Relaxed crystal structures

KCuO2 (Cmcm), relaxed in r2SCAN+rVV10:
{"group": "Cmcm", "cell": {"a": 4.292, "b": 11.603, "c": 5.385}, "sites": [["K", "4c", 0, 0.2998, 0.25], ["Cu", "4c", 0, 0.0024, 0.25], ["O", "8f", 0, 0.105, -0.0045]]}

LiCuO2 (C2/m), relaxed in r2SCAN+rVV10:
{"group": "C2/m", "cell": {"a": 5.658, "b": 2.69, "c": 5.624, "beta": 121.47}, "sites": [["Li", "2d", 0, 0.5, 0.5], ["Cu", "2a", 0, 0, 0], ["O", "4i", 0.3228, 0, 0.7488]]}

LiBO2 (P2/c), relaxed in r2SCAN+rVV10:
{"group": "P2/c", "cell": {"a": 5.74, "b": 5.958, "c": 4.368, "beta": 89.26}, "sites": [["Li", "4g", 0.1732, 0.3671, 0.9515], ["B", "4g", 0.2429, 0.1149, 0.4247], ["O", "4g", 0.2654, 0.0763, 0.1068], ["O", "4g", 0.1906, 0.3198, 0.5191]]}

LiBO2 (P21), relaxed in r2SCAN+rVV10:
{"group": "P2_1", "cell": {"a": 5.837, "b": 4.341, "c": 3.186, "beta": 116.05}, "sites": [["Li", "2a", 0.4328, 0.211, 0.1893], ["B", "2a", 0.1248, 0.6779, 0.0424], ["O", "2a", 0.0842, 0.3572, 0.013], ["O", "2a", 0.3562, 0.7768, 0.1304]]}

LiBO2 (Iba2), no spin, relaxed in r2SCAN+rVV10:
{"group": "Iba2", "cell": {"a": 11.459, "b": 5.885, "c": 4.334}, "sites": [["Li", "8c", 0.1939, 0.3521, 0.211], ["B", "8c", 0.0588, 0.2587, 0.677], ["O", "8c", 0.0414, 0.2357, 0.3568], ["O", "8c", 0.1647, 0.3126, 0.7758]]}

LiBO2 (P21/c), no spin, relaxed in r2SCAN+rVV10:
{"group": "P2_1/c", "cell": {"a": 3.201, "b": 4.327, "c": 11.739, "beta": 116.51}, "sites": [["Li", "4e", 0.1893, 0.2203, 0.4667], ["B", "4e", 0.0418, 0.6753, 0.3122], ["O", "4e", 0.0108, 0.3542, 0.2917], ["O", "4e", 0.1279, 0.7746, 0.4274]]}

LiBO2 (P21/c), no spin, relaxed in r2SCAN+rVV10:
{"group": "P2_1/c", "cell": {"a": 5.87, "b": 4.349, "c": 6.275, "beta": 116.84}, "sites": [["Li", "4e", 0.4307, 0.2108, 0.34], ["B", "4e", 0.1238, 0.6745, 0.2704], ["O", "4e", 0.0844, 0.3543, 0.2579], ["O", "4e", 0.3527, 0.7756, 0.311]]}
